Relaxed structures: Fm-3m Li2Se(110) on F-43m GaSb(110)

1 cell of Li2Se(110) on 1 of GaSb(110), with [1-10] along [1-10]; the film is strained by +2.6% and +2.6% in the plane and −1.0% along its normal. The learned potential PET-MAD placed the film on the substrate, for up to three pairs of terminations. DFT then relaxed up to 6 Å on each side of the interface, with the rest of the substrate held and the rest of the film rigid, and the same atoms of each slab alone.

The interface (11 Ga, 18 Li, 11 Sb and 9 Se atoms), relaxed in r2SCAN+rVV10:
49
Lattice="4.3202 0 0 0 6.1097 0 0 0 53.76" pbc="T T F"
Sb 2.155 1.736 6.557
Ga 4.313 0.458 7.337
Ga 2.165 3.026 8.894
Sb 0.003 4.568 9.022
Sb 2.163 1.552 11.129
Ga 0.003 0.015 11.165
Ga 2.16 3.055 13.311
Sb 0 4.582 13.311
Ga 0 0 15.471
Sb 2.16 1.527 15.471
Ga 2.16 3.055 17.631
Sb 0 4.582 17.631
Ga 0 0 19.791
Sb 2.16 1.527 19.791
Ga 2.16 3.055 21.951
Sb 0 4.582 21.951
Sb 2.159 1.509 24.088
Ga 4.319 6.096 24.124
Ga 2.156 3.044 26.221
Sb 4.317 4.559 26.286
Ga 4.317 0.137 28.325
Sb 2.157 1.669 28.451
Li 2.153 3.485 30.533
Se 4.314 5.04 30.646
Li 2.154 0.331 30.825
Li 4.313 0.506 32.73
Li 4.313 3.48 32.72
Se 2.153 2.006 32.753
Li 2.152 0.457 34.809
Li 2.152 3.538 34.811
Se 4.313 5.05 34.804
Li 4.313 0.473 36.898
Se 2.152 1.995 36.897
Li 4.312 3.518 36.897
Li 2.152 0.463 38.982
Li 2.153 3.528 38.982
Se 4.313 5.05 38.982
Li 4.313 0.473 41.067
Se 2.152 1.995 41.067
Li 4.312 3.518 41.066
Li 2.154 0.454 43.138
Li 2.154 3.538 43.14
Se 4.314 5.05 43.121
Li 4.316 0.461 45.213
Li 4.312 3.53 45.213
Se 2.155 1.995 45.26
Li 2.156 0.273 47.15
Li 2.158 3.718 47.153
Se 4.319 5.049 47.254

The strained slab of Fm-3m Li2Se(110) alone (18 Li and 9 Se atoms), relaxed in r2SCAN+rVV10:
27
Lattice="4.3202 0 0 0 6.1097 0 0 0 30.24" pbc="T T F"
Li 2.151 3.699 6.933
Se 4.312 5.047 6.851
Li 2.153 0.249 6.975
Se 2.149 1.992 8.84
Li 4.316 0.466 8.886
Li 4.304 3.527 8.883
Li 2.15 0.45 10.963
Li 2.158 3.537 10.96
Se 4.311 5.048 10.979
Li 4.313 0.47 13.033
Se 2.152 1.992 13.032
Li 4.311 3.515 13.032
Li 2.151 0.46 15.117
Li 2.152 3.525 15.118
Se 4.312 5.047 15.117
Li 4.313 0.47 17.202
Se 2.152 1.992 17.202
Li 4.311 3.515 17.202
Li 2.153 0.451 19.273
Li 2.154 3.535 19.275
Se 4.313 5.047 19.256
Li 4.315 0.458 21.349
Li 4.311 3.527 21.348
Se 2.155 1.992 21.395
Li 2.156 0.27 23.285
Li 2.157 3.715 23.288
Se 4.318 5.046 23.389
